Relaxed surfaces of RbYSSe (R3m)

Miller indices refer to the conventional cell with roughly a = 4.1 Å, c = 23.0 Å. A slab's termination, or an adsorbate's site, needn't be the most stable one. Unless it was free, the lattice is the bulk crystal's, which may come from another functional.

A (10-14) slab (5 Rb, 5 S, 5 Se and 5 Y atoms), relaxed in r2SCAN+rVV10 with the first 4 atoms held:
20
Lattice="4.1206 0 0 0 9.1004 0 0 0 28.5067" pbc="T T F"
Se 0 0.812 14.034
Y 2.06 2.802 14.209
Rb 2.06 7.249 14.272
S 0 4.647 14.473
Se 0 6.194 7.846
Rb 2.06 3.431 7.907
S 0 0.819 8.406
Y 2.06 8.038 8.361
Se 2.06 8.036 11.095
Y 0 0.969 11.164
Rb 0 5.34 11.176
S 2.06 2.781 11.404
Se 2.06 2.67 17.103
Rb 0 0.044 17.293
Y 0 4.629 17.267
S 2.06 6.504 17.41
Y 2.06 6.671 20.053
Se 0 4.649 20.161
S 0 8.365 20.459
Rb 2.06 1.946 20.585

A (11-20) slab (7 Rb, 7 S, 7 Se and 7 Y atoms), relaxed in r2SCAN+rVV10:
28
Lattice="7.137 0 0 2.379 7.7575 0 0 0 28.2617" pbc="T T F"
Rb 7.078 0.01 7.595
Se 2.548 2.562 7.764
S 6.953 5.412 7.994
Y 4.785 4.012 8.336
Rb 3.523 0.062 9.893
Y 8.337 4.015 9.856
Se 6.018 2.307 10.041
S 3.54 5.509 10.067
Se 2.387 2.426 12.042
Y 4.773 4.005 12.131
S 7.137 5.416 12.055
Rb 2.381 7.746 12.103
Rb 3.57 0.009 14.131
Se 5.956 2.385 14.131
Y 8.33 4.004 14.131
S 3.585 5.438 14.131
Y 4.773 4.005 16.131
Se 2.387 2.426 16.22
S 7.137 5.416 16.206
Rb 2.381 7.746 16.159
Se 6.018 2.307 18.221
S 3.54 5.509 18.195
Rb 3.523 0.062 18.369
Y 8.337 4.015 18.406
Y 4.785 4.012 19.926
S 6.953 5.412 20.267
Se 2.548 2.562 20.498
Rb 7.078 0.01 20.667

A (10-17) slab (12 Rb, 12 S, 12 Se and 12 Y atoms), relaxed in r2SCAN+rVV10 with the first 18 atoms held:
48
Lattice="8.2411 0 0 -2.0603 11.3802 0 0 0 30.4951" pbc="T T F"
Rb 0 5.233 12.815
Rb 4.121 5.233 12.815
S 2.06 2.78 13.704
S 6.181 2.78 13.704
Y 0 0.931 13.943
Y 4.121 0.931 13.943
Se 0 10.348 14.306
Se 4.121 10.348 14.306
Rb 2.06 7.844 15.248
Rb 6.181 7.844 15.248
S 0 5.391 16.136
S 4.121 5.391 16.136
Y 2.06 3.542 16.375
Y 6.181 3.542 16.375
Se 0 1.578 16.738
Se 4.121 1.578 16.738
Rb 0 10.455 17.68
Rb 4.121 10.455 17.68
Rb 6.181 10.991 7.895
S -0.023 8.821 8.907
S 4.144 8.823 8.908
Se 0.013 5.098 9.329
Se 4.107 5.123 9.333
Y 2.059 7.065 9.324
Y 6.183 7.017 9.381
Rb 2.103 2.626 10.314
Rb 6.138 2.627 10.311
S 0 0.195 11.204
S 4.12 0.19 11.279
Y 0.016 9.754 11.493
Y 4.104 9.753 11.492
Se 2.06 7.77 11.967
Se 6.182 7.781 12.001
S 2.059 7.948 18.464
S 6.182 7.96 18.479
Y -0.015 6.1 18.844
Y 4.135 6.1 18.845
Se 2.06 4.158 19.239
Se 6.181 4.169 19.186
Rb -0.042 1.669 20.186
Rb 4.163 1.671 20.186
S -0.001 10.59 20.945
S 4.122 10.568 20.937
Y 2.058 8.817 20.961
Y 6.183 8.814 20.986
Se -0.011 6.934 21.604
Se 4.131 6.934 21.604
Rb 2.061 4.719 22.615

A (0001) slab (4 Rb, 4 S, 4 Se and 4 Y atoms), relaxed in r2SCAN+rVV10 with the first 6 atoms held:
16
Lattice="4.1206 0 0 0 7.137 0 0 0 31.4149" pbc="T T F"
S 0 0 13.385
S 2.06 3.569 13.385
Rb 0 2.379 15.707
Rb 2.06 5.948 15.707
Se 2.06 1.19 18.103
Se 0 4.758 18.103
Rb 0 0.003 8.28
Se 0 2.403 10.337
Se 2.06 5.925 10.346
Y 2.06 1.21 11.939
Y 0 4.74 11.952
Y 2.06 3.598 19.722
Y 0 7.113 19.689
S 2.06 5.954 21.135
S 0 2.371 21.155
Rb 2.06 1.172 23.132
